Relaxed surfaces of Pb16HgZr15O48 (R3)

Miller indices refer to the conventional cell with roughly a = 11.7 Å, c = 29.2 Å. A slab's termination, or an adsorbate's site, needn't be the most stable one. Unless it was free, the lattice is the bulk crystal's, which may come from another functional.

A (01-12) slab (2 Hg, 96 O, 32 Pb and 30 Zr atoms), relaxed in r2SCAN with the first 73 atoms held:
160
Lattice="11.7495 0 0 0 11.8442 0 0 0 31.6707" pbc="T T F"
O 11.32 3.534 11.718
O 6.993 11.238 13.075
O 1.558 1.959 13.433
O 7.493 8.055 13.529
Zr 8.788 0.431 13.616
O 1.33 5.001 13.586
Zr 8.805 6.342 13.623
O 1.625 7.998 13.634
Zr 0 9.216 13.625
Zr 5.849 9.273 13.648
Zr 3.005 0.389 13.677
O 7.537 2.169 13.743
Zr 0.056 3.281 13.672
Zr 5.875 3.341 13.658
Zr 2.897 6.295 13.692
O 1.368 10.952 13.654
O 7.222 5.057 13.811
O 4.458 4.988 13.908
O 10.326 7.798 13.92
O 10.225 10.797 13.876
O 4.402 1.981 14.012
O 4.452 7.88 14.025
O 10.286 1.906 14.052
O 10.182 4.84 14.075
O 4.346 10.765 14.171
Pb 8.833 3.281 15.423
Pb 0 0.064 15.506
Pb 5.875 6.042 15.545
Pb 11.727 6.061 15.526
Pb 2.896 9.123 15.57
Pb 8.875 9.102 15.599
O 6.475 9.731 15.566
Pb 3.112 3.086 15.702
Pb 5.839 0.112 15.763
O 8.559 0.34 15.751
O 2.677 0.702 15.776
O 0.282 3.567 15.798
O 5.943 3.652 15.821
O 2.636 6.448 15.829
O 8.577 6.61 15.841
O 0.156 9.44 15.818
Hg 5.875 9.02 17.626
Zr 8.824 0.435 17.746
O 10.62 5.226 17.722
O 3.76 8.229 17.716
O 4.625 11.217 17.675
Zr 2.869 0.379 17.826
O 10.078 2.189 17.77
O 4.168 2.26 17.768
Zr 0 3.303 17.769
Zr 8.837 6.36 17.817
O 9.957 8.232 17.797
Zr 5.923 3.388 17.852
O 4.595 5.199 17.861
Zr 2.939 6.334 17.854
Zr 11.707 9.295 17.882
O 10.536 11.095 17.854
O 1.633 10.639 17.963
O 7.273 1.879 18.054
O 7.495 4.842 18.128
O 1.389 1.909 18.171
O 1.552 4.807 18.322
O 7.554 10.79 18.285
O 0.985 7.497 18.43
O 7.389 7.633 18.569
Pb 5.875 0.004 19.602
Pb 0 5.908 19.589
Pb 2.971 3.135 19.713
Pb 8.8 3.113 19.745
Pb 3.114 9.182 19.734
Pb 8.672 9.218 19.683
Pb 11.553 0.193 19.842
Pb 5.854 6.147 19.829
O 2.793 0.214 7.259
Zr 3.012 0.375 9.004
Hg 11.643 3.188 9.093
O 4.325 7.919 9.113
O 9.613 2.078 9.205
O 4.239 2.166 9.39
O 7.427 4.685 9.354
O 10.358 5.001 9.411
O 4.741 10.944 9.429
O 10.154 7.924 9.493
O 10.432 10.905 9.483
O 4.567 5.023 9.626
Zr 8.756 6.212 9.572
Zr 5.773 9.139 9.574
Zr 11.718 9.211 9.641
Zr 8.888 0.327 9.718
Zr 5.818 3.382 9.687
Zr 3.038 6.407 9.677
O 7.339 7.803 9.657
O 1.5 7.855 9.673
O 1.416 1.757 9.752
O 1.651 4.891 9.769
O 1.58 10.738 9.881
O 7.413 10.65 9.929
O 6.946 1.539 10.131
Pb 2.734 3.165 11.007
Pb 5.828 0.005 11.173
Pb 9.064 3.24 11.195
Pb 0.006 5.8 11.157
Pb 8.75 9.038 11.239
Pb 0.24 0.321 11.259
Pb 2.762 9.363 11.409
O 8.842 6.249 11.549
O 5.505 9.276 11.538
O 9.261 0.65 11.606
O 5.765 3.671 11.642
Pb 5.75 6.096 11.65
O 3.316 6.579 11.629
O 11.625 9.336 11.583
O 3.771 0.293 11.72
O 3.157 0.538 19.924
O 11.398 3.618 19.935
O 3.266 6.684 19.933
O 9.153 0.686 19.963
O 5.604 3.577 19.951
O 9.621 6.362 19.953
O 11.567 9.678 19.983
O 5.49 9.558 20.06
O 1.024 5.478 21.404
O 7.044 5.297 21.811
Zr 3.032 0.435 21.876
O 7.651 2.323 21.881
Zr 2.91 6.445 21.946
O 7.654 8.195 21.856
O 1.844 8.368 21.875
O 7.078 11.161 21.907
Zr 8.766 0.437 22.027
Zr 5.857 3.332 22.012
Zr 11.683 3.412 22.027
Zr 8.892 6.288 22.008
Zr 11.741 9.231 22.02
O 1.804 2.267 22.119
Zr 5.833 9.259 22.072
O 1.273 11.309 22.184
O 4.001 4.697 22.306
O 10.571 7.629 22.321
O 4.598 7.653 22.311
O 4.549 1.812 22.39
O 10.528 1.8 22.361
O 10.012 4.651 22.377
O 4.222 10.737 22.443
O 10.215 10.802 22.351
Pb 2.864 3.405 23.828
O 0.673 4.106 23.794
Pb 6.158 6.033 23.95
O 2.208 6.653 23.904
Pb 11.61 11.83 23.867
O 8.337 0.732 24.019
Pb 8.585 3.052 24.015
O 6.368 3.747 23.956
O 8.38 6.601 23.984
Pb 8.606 8.9 23.965
Pb 2.604 8.967 24.007
O 0.385 9.51 24.024
Pb 6.132 11.829 24.035
O 6.421 9.562 24.051
Pb 0.031 6.208 24.175

A (01-12) slab (2 Hg, 96 O, 32 Pb and 30 Zr atoms), relaxed in r2SCAN with the first 78 atoms held:
160
Lattice="11.7495 0 0 0 11.8442 0 0 0 29.8978" pbc="T T F"
O 1.558 1.959 11.649
O 7.493 8.055 11.744
Zr 8.788 0.431 11.832
O 1.33 5.001 11.801
Zr 8.805 6.342 11.839
O 1.625 7.998 11.85
Zr 0 9.216 11.841
Zr 3.005 0.389 11.893
Zr 0.056 3.281 11.888
Zr 5.875 3.341 11.873
Zr 2.897 6.295 11.907
Zr 5.849 9.273 11.864
O 1.368 10.952 11.869
O 7.537 2.169 11.958
O 7.222 5.057 12.026
O 4.458 4.988 12.123
O 10.326 7.798 12.136
O 10.225 10.797 12.091
O 4.402 1.981 12.228
O 4.452 7.88 12.24
O 10.286 1.906 12.268
O 10.182 4.84 12.29
O 4.346 10.765 12.386
Pb 8.833 3.281 13.639
Pb 0 0.064 13.722
Pb 11.727 6.061 13.741
Pb 5.875 6.042 13.76
Pb 2.896 9.123 13.785
Pb 8.875 9.102 13.815
O 6.475 9.731 13.782
Pb 3.112 3.086 13.917
Pb 5.839 0.112 13.978
O 8.559 0.34 13.967
O 2.677 0.702 13.991
O 0.282 3.567 14.013
O 5.943 3.652 14.037
O 2.636 6.448 14.045
O 0.156 9.44 14.034
O 8.577 6.61 14.057
Hg 5.875 9.02 15.841
O 10.62 5.226 15.937
O 3.76 8.229 15.932
O 4.625 11.217 15.89
Zr 2.869 0.379 16.041
Zr 8.824 0.435 15.962
O 10.078 2.189 15.986
O 4.168 2.26 15.984
Zr 0 3.303 15.984
Zr 8.837 6.36 16.032
O 9.957 8.232 16.012
Zr 5.923 3.388 16.068
O 4.595 5.199 16.077
Zr 2.939 6.334 16.069
Zr 11.707 9.295 16.098
O 10.536 11.095 16.069
O 1.633 10.639 16.179
O 7.273 1.879 16.269
O 7.495 4.842 16.343
O 1.389 1.909 16.387
O 1.552 4.807 16.537
O 7.554 10.79 16.501
O 0.985 7.497 16.645
O 7.389 7.633 16.785
Pb 5.875 0.004 17.817
Pb 0 5.908 17.805
Pb 2.971 3.135 17.929
Pb 3.114 9.182 17.95
Pb 8.672 9.218 17.898
Pb 8.8 3.113 17.96
Pb 5.854 6.147 18.045
Pb 11.553 0.193 18.058
O 11.327 3.686 18.141
O 3.147 0.56 18.157
O 9.148 0.705 18.209
O 5.673 3.582 18.17
O 9.646 6.387 18.233
O 3.321 6.715 18.183
O 11.56 9.647 18.209
Hg 0.081 3.377 7.186
O 4.501 10.781 7.207
O 10.227 7.914 7.437
O 7.397 1.915 7.523
O 4.558 7.722 7.577
O 10.359 10.878 7.612
O 10.297 1.901 7.664
O 4.381 1.985 7.706
O 7.244 5.046 7.732
O 10.186 4.981 7.745
O 1.539 7.932 7.661
Zr 8.832 0.4 7.804
Zr 5.956 3.309 7.845
O 1.568 4.895 7.784
O 4.413 4.878 7.843
Zr 2.957 6.475 7.839
Zr 8.837 6.476 7.831
Zr 11.68 9.268 7.819
Zr 3.149 0.269 7.863
O 1.649 1.758 7.922
Zr 5.746 9.346 7.869
O 1.503 10.806 7.946
O 7.341 7.972 8.11
O 7.334 10.803 8.076
Pb 0.11 0.588 9.2
Pb 2.869 3.33 9.167
Pb 9.211 3.368 9.23
Pb 5.855 6.188 9.302
Pb 0.02 5.817 9.455
Pb 6.088 0.286 9.716
O 8.918 0.64 9.739
O 3.399 0.146 9.816
O 5.881 3.383 9.792
O 9.017 6.448 9.8
O 3.031 6.593 9.796
Pb 2.644 9.241 9.801
O 11.682 9.225 9.775
Pb 8.638 9.261 9.784
O 5.381 9.549 9.785
O 11.442 3.579 9.887
O 7.249 10.94 11.337
O 5.202 9.514 18.228
O 1.057 5.521 19.599
O 2.019 8.602 19.724
O 1.807 2.442 20.039
O 7.1 5.347 20.038
O 7.638 8.255 20.03
O 7.024 11.164 20.036
O 7.685 2.351 20.102
O 1.073 11.372 20.117
Zr 5.865 3.359 20.228
Zr 11.714 3.422 20.227
Zr 2.987 6.393 20.167
Zr 11.724 9.386 20.24
Zr 2.942 0.448 20.258
Zr 8.809 0.418 20.264
Zr 8.917 6.34 20.257
Zr 5.848 9.286 20.344
O 4.614 1.802 20.512
O 4.137 4.768 20.464
O 10.089 10.67 20.504
O 10.525 1.821 20.555
O 4.614 7.681 20.586
O 10.612 7.718 20.628
O 4.128 10.655 20.605
O 10.099 4.773 20.674
O 2.083 6.942 21.902
O 0.699 4.039 22.02
Pb 2.822 3.13 22.131
O 0.697 9.669 22.148
Pb 0.239 0.144 22.208
Pb 6.043 0.114 22.184
O 8.249 0.717 22.212
O 2.408 0.83 22.211
Pb 8.606 3.028 22.212
O 6.409 3.747 22.182
Pb 6.177 6.022 22.181
O 8.38 6.707 22.212
Pb 8.627 9.001 22.167
Pb 11.717 6.183 22.319
Pb 2.855 9.098 22.262
O 6.371 9.614 22.252

A (10-14) slab (2 Hg, 96 O, 32 Pb and 30 Zr atoms), relaxed in r2SCAN with the first 64 atoms held:
160
Lattice="11.7495 0 0 0 16.6834 0 0 0 26.8999" pbc="T T F"
O 8.552 0.323 11.693
O 3.274 4.54 11.739
O 8.577 8.729 11.708
O 3.321 12.857 11.65
O 9.022 4.487 11.883
O 2.636 8.716 11.871
Zr 2.913 14.843 11.94
Zr 2.949 2.29 11.983
Zr 8.744 2.369 12.04
Zr 8.805 6.509 11.951
Zr 2.897 6.576 11.999
Zr 2.939 10.739 12.007
Zr 8.837 10.702 11.981
O 9.646 12.903 11.978
Zr 8.879 14.904 11.983
O 2.684 0.294 12.056
Pb 5.679 4.383 12.248
Pb 5.854 12.712 12.217
Pb 5.875 0.046 12.328
Pb 11.713 0.303 12.283
Pb 5.875 8.427 12.273
Pb 11.727 8.408 12.254
Pb 0 4.14 12.435
Pb 0 12.469 12.453
O 10.5 2.206 13.045
O 1.118 14.291 12.972
O 10.62 10.594 13.113
O 4.595 10.733 13.142
O 4.661 2.384 13.169
O 7.222 6.681 13.239
O 1.33 6.456 13.292
O 4.458 6.778 13.308
O 7.243 14.866 13.264
O 4.35 15.086 13.422
O 1.679 2.812 13.478
O 10.182 6.943 13.459
O 7.495 10.996 13.502
O 1.552 11.189 13.539
O 10.221 15.381 13.457
O 7.507 2.488 13.626
O 0.601 0.081 14.506
O 5.685 4.507 14.641
O 11.32 4.572 14.737
O 5.943 8.676 14.667
O 11.327 12.781 14.678
O 6.031 0.33 14.801
O 0.282 8.652 14.751
O 5.673 12.809 14.783
Zr 11.723 14.841 14.943
Zr 5.832 2.392 14.969
Zr 0.056 6.523 15.013
Zr 5.875 6.509 14.953
Pb 8.833 8.274 15.033
Zr 0 10.62 15.037
Zr 5.923 10.704 14.953
Zr 5.875 14.818 14.999
Pb 3 0.107 15.136
Pb 8.77 0.078 15.115
Pb 2.797 4.192 15.066
Pb 8.989 4.243 15.102
Hg 0 2.132 15.24
Pb 3.112 8.55 15.231
Pb 2.971 12.562 15.227
Pb 8.8 12.593 15.249
O 11.301 7.033 7.761
O 4.093 15.671 7.946
O 7.793 2.599 8.001
O 1.958 1.705 8.139
O 1.718 11.058 8.135
O 5.955 8.192 8.263
O 11.354 0.217 8.447
O 5.962 13.283 8.398
O 11.625 4.031 8.54
O 11.443 13.249 8.509
O 5.406 4.439 8.732
Pb 2.404 8.988 8.816
Pb 9.879 8.474 8.916
O 6.322 0.405 8.971
Pb 3.32 12.464 9.002
Pb 8.1 12.764 8.998
Pb 3.104 0.305 9.127
Zr 0.186 2.136 9.078
Zr 6.153 2.436 9.051
Pb 8.984 4.107 9.096
Zr 5.732 15.101 9.105
Pb 8.811 0.352 9.2
Zr 0.007 5.963 9.221
Zr 5.887 6.423 9.211
Zr 11.737 11.317 9.196
Zr 11.742 15.082 9.175
Pb 3.078 4.306 9.339
O 0.181 9.234 9.381
Hg 6.461 9.77 9.379
O 4.105 2.049 10.043
O 9.969 2.256 10.046
O 1.821 15.346 10.014
O 3.699 10.547 10.062
O 9.924 10.893 10.071
O 1.729 6.321 10.155
O 7.572 14.632 10.247
O 7.488 6.354 10.269
O 4.501 6.714 10.483
O 10.379 6.743 10.468
O 7.182 11.287 10.546
O 10.432 15.2 10.552
O 1.26 2.46 10.696
O 7.122 2.767 10.683
O 4.55 15.222 10.667
O 1.067 11.673 10.835
O 3.941 2.269 15.937
O 9.687 2.254 16.024
O 10.01 10.543 16.01
O 1.712 6.411 16.052
O 7.556 6.522 16.113
O 4.193 10.637 16.105
O 1.669 14.604 16.082
O 7.547 14.824 16.091
O 4.415 6.907 16.248
O 10.327 15.228 16.275
O 10.378 6.843 16.428
O 1.38 11.055 16.429
O 7.22 10.961 16.478
O 4.619 15.073 16.627
O 6.902 2.68 16.672
O 1.008 2.863 17.242
O 2.709 0.242 17.498
O 3.356 4.49 17.526
O 2.514 8.677 17.577
O 9.228 12.808 17.567
O 8.279 0.278 17.668
Zr 8.739 2.297 17.737
Zr 2.908 2.277 17.756
O 9.194 4.475 17.785
Zr 8.559 6.495 17.826
Zr 3.146 10.632 17.818
O 3.093 12.736 17.822
Zr 2.74 14.782 17.757
Zr 2.828 6.501 17.879
Zr 8.833 14.831 17.927
Pb 0.03 8.298 18.019
O 9.023 8.469 17.991
Zr 8.996 10.501 18.019
Pb 6.036 16.408 18.174
Pb 11.477 12.718 18.288
Pb 6.138 12.067 18.517
Pb 11.428 3.956 18.754
O 1.086 6.485 18.796
Pb 5.188 4.402 18.924
O 10.743 10.767 18.923
O 7.126 14.692 18.917
O 10.197 2.091 19.03
O 4.612 10.231 18.993
O 7.148 6.572 19.124
O 10.336 14.92 19.247
O 4.245 6.531 19.342
O 1.595 14.965 19.291
O 3.858 2.544 19.378
O 7.638 10.823 19.37
Pb 0.01 16.381 19.837
Pb 5.716 8.09 19.959

A (11-20) slab (2 Hg, 96 O, 32 Pb and 30 Zr atoms), relaxed in r2SCAN with the first 64 atoms held:
160
Lattice="11.8442 0 0 0.1888 16.6823 0 0 0 26.6332" pbc="T T F"
O 9.514 4.399 11.438
O 9.551 12.873 11.431
Pb 6.021 4.315 11.664
O 3.63 4.466 11.671
O 3.582 12.769 11.659
Pb 0.044 -0.001 11.838
Zr 3.278 2.355 11.818
Zr 9.273 6.462 11.834
Pb 0.112 8.577 11.824
Pb 6.147 12.643 11.84
Zr 9.131 2.242 11.861
Pb 11.736 4.062 11.861
Zr 3.341 6.472 11.861
Pb 6.042 8.359 11.861
O 3.652 8.636 11.929
Hg 9.02 10.44 11.861
Zr 3.388 10.666 11.909
Pb 11.848 12.416 11.861
Zr 3.389 14.78 11.861
Zr 9.297 14.827 11.917
Pb 6.081 16.661 11.861
O 3.423 0.291 12.017
O 9.395 0.271 12.143
O 9.731 8.38 12.461
O 1.48 2.902 12.846
O 11.238 5.889 12.979
O 7.737 2.644 13.25
O 5.057 6.625 13.208
O 11.017 14.741 13.19
O 5.124 14.809 13.228
O 1.879 10.868 13.258
O 10.635 2.795 13.413
O 7.633 11.383 13.375
O 7.976 14.588 13.418
O 4.622 2.436 13.493
O 8.055 6.343 13.479
O 2.169 6.557 13.523
O 4.842 10.942 13.481
O 10.79 11.099 13.54
O 2.17 14.79 13.485
O 6.53 0.249 14.538
O 0.431 0.302 14.496
O 0.34 8.565 14.545
O 6.61 8.655 14.563
Zr 6.207 2.299 14.73
Pb 9.218 12.497 14.658
Pb 3.106 0.043 14.756
Zr 0.318 2.327 14.799
Pb 8.963 4.186 14.832
Zr 0.431 6.43 14.773
Zr 6.342 6.437 14.791
Pb 3.281 8.237 14.819
Zr 0.435 10.56 14.81
Zr 6.36 10.631 14.823
Pb 3.113 12.559 14.786
Zr 0.467 14.847 14.757
Pb 9.102 8.413 14.86
Zr 6.405 14.832 14.865
Pb 8.914 0.174 14.973
Pb 3.166 4.207 14.974
O 6.388 4.415 15.008
O 0.705 12.807 15.134
O 0.699 4.44 15.182
O 6.387 12.832 15.631
O 1.47 2.467 7.415
O 1.687 15.04 7.506
O 4.595 2.818 7.83
O 7.974 6.859 7.76
O 10.553 10.731 7.86
O 8.185 14.804 7.886
Pb 2.515 0.249 8.017
O 2.148 5.636 8.049
O 4.349 10.758 7.986
O 10.21 2.487 8.057
Pb 2.849 3.741 8.353
O 0.65 8.481 8.565
Pb 9.333 8.487 8.618
O 6.319 0.324 8.696
O 5.928 8.605 8.786
Pb 3.524 8.767 8.77
Pb 9.236 16.573 8.75
Zr 0.056 2.266 8.923
Zr 0.289 10.527 8.895
Pb 9.228 12.428 8.938
O 0.43 0.28 9.047
Pb 9.127 4.253 8.952
Zr 6.542 6.557 9.013
Zr 6.121 10.671 8.996
Pb 3.254 12.542 8.995
O 0.67 12.608 8.955
O 6.398 12.76 8.984
Zr 6.574 14.868 9.019
Zr 6.122 2.286 9.05
O 6.536 4.461 9.12
Zr 0.583 14.683 9.061
Zr 0.621 6.514 9.178
O 8.12 10.438 9.581
O 0.151 4.422 9.702
O 2.278 2.493 10.018
O 2.387 10.586 10.031
O 8.009 2.345 10.13
O 10.653 15.131 10.102
O 10.688 6.924 10.206
O 4.944 15.034 10.391
O 4.937 6.658 10.455
O 7.784 6.857 10.564
O 11.205 10.463 10.637
O 1.838 14.851 10.551
O 7.766 15.195 10.576
O 5.112 2.304 10.713
O 1.72 6.778 10.703
O 5.258 10.697 10.753
O 11.082 2.16 10.887
O 2.197 2.207 15.585
O 10.442 6.444 15.698
O 2.311 10.55 15.929
O 8.283 10.609 15.911
O 8.077 2.216 15.983
O 4.673 6.668 16.03
O 10.69 15.036 16.002
O 4.764 15.317 16.046
O 10.975 2.371 16.448
O 7.708 6.826 16.431
O 1.687 6.875 16.412
O 7.826 15.25 16.449
O 1.821 15.166 16.47
O 5.304 2.215 16.554
O 11.266 10.659 16.623
O 5.347 10.382 16.706
O 2.947 4.394 17.484
Zr 9.556 6.444 17.461
Pb 0.53 4.303 17.638
O 9.157 4.443 17.648
Zr 3.276 10.576 17.648
Zr 9.257 10.637 17.622
O 3.706 12.747 17.558
Zr 9.115 2.278 17.678
Zr 3.635 6.496 17.726
Pb 0.475 12.538 17.697
Zr 9.7 14.822 17.662
Zr 3.773 14.889 17.689
Hg 3.249 2.2 17.775
Pb 6.36 4.145 17.792
O 9.774 8.542 17.761
O 9.502 12.723 17.821
Pb 0.724 16.641 17.831
Pb 6.444 0.21 17.876
O 9.192 0.249 17.919
Pb 0.396 8.394 17.925
Pb 6.356 8.66 17.945
Pb 6.221 12.621 17.877
O 3.507 8.552 18.038
O 3.004 0.141 18.264
O 11.373 6.259 18.351
O 7.678 10.338 18.694
O 1.72 10.874 18.72
O 5.436 14.826 18.659
O 11.357 14.966 18.694
O 7.504 2.404 18.774
O 5.019 6.004 18.867

A (10-11) slab (2 Hg, 96 O, 32 Pb and 30 Zr atoms), relaxed in r2SCAN with the first 96 atoms held:
160
Lattice="11.7495 0 0 -5.8747 10.2846 0 0 0 34.1834" pbc="T T F"
O 4.745 1.318 12.11
O 10.47 1.415 12.214
O 9.196 4.01 12.216
O 1.558 6.213 12.251
O 7.537 6.587 12.262
Pb -2.916 8.6 12.343
O 0.282 9.071 12.33
O 5.943 9.14 12.276
O 3.771 3.859 12.511
Pb 5.875 3.231 12.649
Pb -0.021 3.565 12.596
O 4.402 6.695 12.572
O 1.62 1.422 12.659
O -1.464 6.684 12.656
Pb 3.112 8.712 12.664
O 7.427 1.559 12.801
Zr -2.962 5.467 13.597
Zr 5.875 0.231 13.698
Zr 0.048 0.348 13.677
Zr 3.005 5.492 13.667
O 6.993 4.422 14.123
O 4.168 9.904 14.543
O 5.452 2.204 14.649
O 2.677 7.377 14.641
O -1.672 9.865 14.602
O 1.368 4.724 14.693
O -0.201 2.167 14.75
O -1.524 4.813 14.949
O -3.19 7.145 14.921
Pb 2.926 1.722 15.007
Pb 8.846 1.71 14.971
Pb 0 6.786 15
O -4.477 9.914 15.019
O 4.346 5.034 15.147
Pb 5.839 7.022 15.112
O 1.389 10.026 15.064
Zr -2.925 8.819 16.011
Zr 0 3.685 16.084
Zr 5.849 3.737 16.051
Zr 2.869 8.851 16.102
O 6.475 5.56 16.802
O 4.625 8.14 16.831
O 7.493 2.928 16.969
O -1.214 8.214 17.034
O 3.274 0.515 17.106
O 1.625 2.98 17.077
O 9.022 0.388 17.193
O 0.156 5.594 17.185
Pb -2.875 5.219 17.331
Pb 2.896 5.207 17.297
Pb 5.679 0.093 17.433
O -1.423 3.095 17.406
O 4.452 3.227 17.401
Pb 5.875 10.072 17.445
O 1.633 8.035 17.468
O -4.196 8.385 17.533
Zr 8.805 2.002 18.413
Zr 2.897 2.03 18.492
Zr -0.043 7.184 18.51
Hg 5.875 6.815 18.583
O 3.76 6.425 19.278
O -1.792 6.492 19.323
O 1.33 1.187 19.479
O 8.577 3.958 19.493
O -0.19 9.101 19.46
O 7.222 1.402 19.566
O 2.636 3.853 19.619
Pb -3.078 8.599 19.626
O 5.445 9.099 19.576
O 4.458 1.441 19.678
Pb 3.114 8.62 19.685
Pb -0.022 3.381 19.755
Pb 5.875 3.385 19.781
O 10.182 1.49 19.896
O 0.985 6.576 20.289
O 7.389 6.768 20.26
Zr 0.056 0.251 20.925
Zr 5.875 0.274 20.868
Zr -2.913 5.414 20.852
Zr 2.939 5.429 20.895
O -1.13 4.673 21.716
O 4.595 4.771 21.82
O 3.321 7.366 21.822
Pb 8.833 1.671 21.949
O 0.282 2.142 21.936
O 5.943 2.211 21.882
O -4.317 9.569 21.857
O 1.662 9.942 21.868
O -2.104 7.215 22.118
Pb 5.854 6.921 22.202
O -1.472 10.051 22.178
Pb 3.112 1.783 22.27
O 7.495 4.778 22.265
Pb 0 6.587 22.256
O 4.411 10.04 22.262
O 1.552 4.915 22.407
Pb 4.221 1.732 7.18
Pb 8.425 1.91 7.328
O 5.514 4.577 7.342
Pb 5.444 6.758 7.596
O 2.951 10.131 7.592
Pb -0.131 6.737 7.846
O -1.79 9.972 7.766
O 0.952 4.526 7.87
O 3.314 7.109 7.952
O 6.321 1.97 8.155
O -2.432 6.974 8.151
Hg -0.517 3.45 8.695
Zr -2.834 8.768 8.949
Zr 2.858 8.753 8.97
Zr 5.684 3.775 9.1
O 9.425 2.751 9.36
O 3.919 2.921 9.422
Pb 2.353 4.991 9.6
O 1.036 8.078 9.637
O 5.668 5.712 9.848
O -4.657 8.27 9.793
O -0.525 5.761 9.986
Pb 5.955 0.154 10.14
O 2.543 0.348 10.127
Pb -2.819 5.491 10.064
Pb 0.083 0.034 10.24
O 4.402 8.445 10.218
O 8.282 0.292 10.367
O -1.642 8.319 10.449
O 1.37 3.208 10.613
O 6.886 3.199 10.753
Zr 2.884 1.979 11.186
Zr 5.823 7.198 11.215
Zr 8.78 2.024 11.276
Zr 0.057 7.19 11.351
Zr -2.823 8.931 23.248
Zr 2.91 8.895 23.153
Zr 0.002 3.593 23.27
Zr 5.797 3.599 23.418
O 1.161 7.636 23.714
O 10.065 2.849 24.121
O -4.358 7.79 24.129
O 2.471 0.481 24.168
O -0.563 5.527 24.206
O 4.253 2.776 24.413
Pb 8.474 5.107 24.406
O 8.507 0.177 24.472
O 5.915 5.455 24.645
O 4.12 7.893 24.613
O 7.328 3.02 24.703
O 1.3 3.221 24.769
Pb 2.517 5.897 24.818
O -1.663 8.617 24.938
Zr 5.886 7.368 25.303
Zr 8.945 1.786 25.354
Zr 2.592 1.942 25.423
Zr -0.486 6.999 25.567
O 1.245 6.76 26.385
O 10.148 1.34 26.816
O -1.962 6.607 26.802
O 6.559 8.322 26.906
O 1.905 1.168 27.07
Pb -2.882 8.6 27.064
Pb 0.013 0.322 27.888
